Relaxed crystal structures

Pa2O4Se (R-3m), relaxed in r2SCAN:
{"group": "R-3m", "cell": {"a": 3.87, "c": 23.099}, "sites": [["Se", "3a", 0, 0, 0], ["Pa", "6c", 0, 0, 0.2344], ["O", "6c", 0, 0, 0.4256], ["O", "6c", 0, 0, 0.1392]]}

Pa2O4S (R-3m), relaxed in r2SCAN:
{"group": "R-3m", "cell": {"a": 3.856, "c": 22.372}, "sites": [["S", "3a", 0, 0, 0], ["Pa", "6c", 0, 0, 0.2369], ["O", "6c", 0, 0, 0.4234], ["O", "6c", 0, 0, 0.1385]]}

Pa2O4S (Cmmm), relaxed in r2SCAN:
{"group": "Cmmm", "cell": {"a": 15.003, "b": 3.997, "c": 4.177}, "sites": [["S", "2a", 0, 0, 0], ["Pa", "4g", 0.357, 0, 0], ["O", "4g", 0.2009, 0, 0], ["O", "4h", 0.3578, 0, 0.5]]}

Pa2O4S (R-3m), relaxed in r2SCAN:
{"group": "R-3m", "cell": {"a": 3.865, "c": 25.018}, "sites": [["S", "3a", 0, 0, 0], ["Pa", "6c", 0, 0, 0.1037], ["O", "6c", 0, 0, 0.423], ["O", "6c", 0, 0, 0.1953]]}
